Relaxed crystal structures

Sc2BeC2 (I4/mmm), relaxed in PBE:
{"group": "I4/mmm", "cell": {"a": 3.323, "c": 11.49}, "sites": [["Sc", "4e", 0, 0, 0.3431], ["Be", "2a", 0, 0, 0], ["C", "4e", 0, 0, 0.1449]]}

ScTaC2 (R-3m), relaxed in PBE:
{"group": "R-3m", "cell": {"a": 3.198, "c": 15.908}, "sites": [["Sc", "3a", 0, 0, 0], ["Ta", "3b", 0, 0, 0.5], ["C", "6c", 0, 0, 0.245]]}

Sc2Ta3C5 (R-3m), relaxed in PBE:
{"group": "R-3m", "cell": {"a": 3.192, "c": 39.549}, "sites": [["Ta", "3a", 0, 0, 0], ["Ta", "6c", 0, 0, 0.1999], ["Sc", "6c", 0, 0, 0.3999], ["C", "6c", 0, 0, 0.1029], ["C", "6c", 0, 0, 0.3017], ["C", "3b", 0, 0, 0.5]]}

ScWC2 (P63/mmc), relaxed in PBE:
{"group": "P6_3/mmc", "cell": {"a": 3.116, "c": 10.602}, "sites": [["Sc", "2a", 0, 0, 0], ["W", "2d", "1/3", "2/3", 0.75], ["C", "4f", "1/3", "2/3", 0.1335]]}

ScReC2 (P63/mmc), relaxed in PBE:
{"group": "P6_3/mmc", "cell": {"a": 3.042, "c": 10.769}, "sites": [["Sc", "2a", 0, 0, 0], ["Re", "2d", "1/3", "2/3", 0.75], ["C", "4f", "1/3", "2/3", 0.1341]]}

ScWC2 (R-3m), relaxed in PBE:
{"group": "R-3m", "cell": {"a": 3.128, "c": 15.807}, "sites": [["Sc", "3a", 0, 0, 0], ["W", "3b", 0, 0, 0.5], ["C", "6c", 0, 0, 0.2441]]}

Sc2W3C5 (P63/mmc), relaxed in PBE:
{"group": "P6_3/mmc", "cell": {"a": 3.071, "c": 26.937}, "sites": [["W", "2a", 0, 0, 0], ["C", "4f", "1/3", "2/3", 0.0457], ["Sc", "4f", "2/3", "1/3", 0.0997], ["C", "4e", 0, 0, 0.1519], ["W", "4f", "1/3", "2/3", 0.1976], ["C", "2b", 0, 0, 0.25]]}

Sc2Ta3C5 (C2/m), relaxed in PBE:
{"group": "C2/m", "cell": {"a": 10.108, "b": 4.507, "c": 7.128, "beta": 134.78}, "sites": [["Ta", "2a", 0, 0, 0], ["Ta", "4i", 0.7999, 0, 0.3976], ["Sc", "4i", 0.3992, 0, 0.2011], ["C", "2b", 0, 0.5, 0], ["C", "4i", 0.908, 0, 0.2105], ["C", "4i", 0.293, 0, 0.3962]]}

ScWC2 (I41/amd), relaxed in PBE:
{"group": "I4_1/amd", "origin": 1, "cell": {"a": 4.431, "c": 8.981}, "sites": [["W", "4a", 0, 0, 0], ["Sc", "4b", 0, 0, 0.5], ["C", "8e", 0, 0, 0.2452]]}

ScTaC2 (I41/amd), relaxed in PBE:
{"group": "I4_1/amd", "origin": 1, "cell": {"a": 4.519, "c": 9.129}, "sites": [["Ta", "4a", 0, 0, 0], ["Sc", "4b", 0, 0, 0.5], ["C", "8e", 0, 0, 0.2434]]}

Sc2V3C5 (C2/m), relaxed in PBE:
{"group": "C2/m", "cell": {"a": 9.748, "b": 4.333, "c": 6.83, "beta": 135.15}, "sites": [["V", "2a", 0, 0, 0], ["V", "4i", 0.7984, 0, 0.4053], ["Sc", "4i", 0.3985, 0, 0.2009], ["C", "2b", 0, 0.5, 0], ["C", "4i", 0.9183, 0, 0.2189], ["C", "4i", 0.2866, 0, 0.3954]]}

Sc2Ti3C5 (C2/m), relaxed in PBE:
{"group": "C2/m", "cell": {"a": 10.002, "b": 4.46, "c": 7.049, "beta": 135.12}, "sites": [["Ti", "2a", 0, 0, 0], ["Ti", "4i", 0.7995, 0, 0.3998], ["Sc", "4i", 0.3993, 0, 0.2007], ["C", "2b", 0, 0.5, 0], ["C", "4i", 0.9115, 0, 0.2168], ["C", "4i", 0.2857, 0, 0.3908]]}
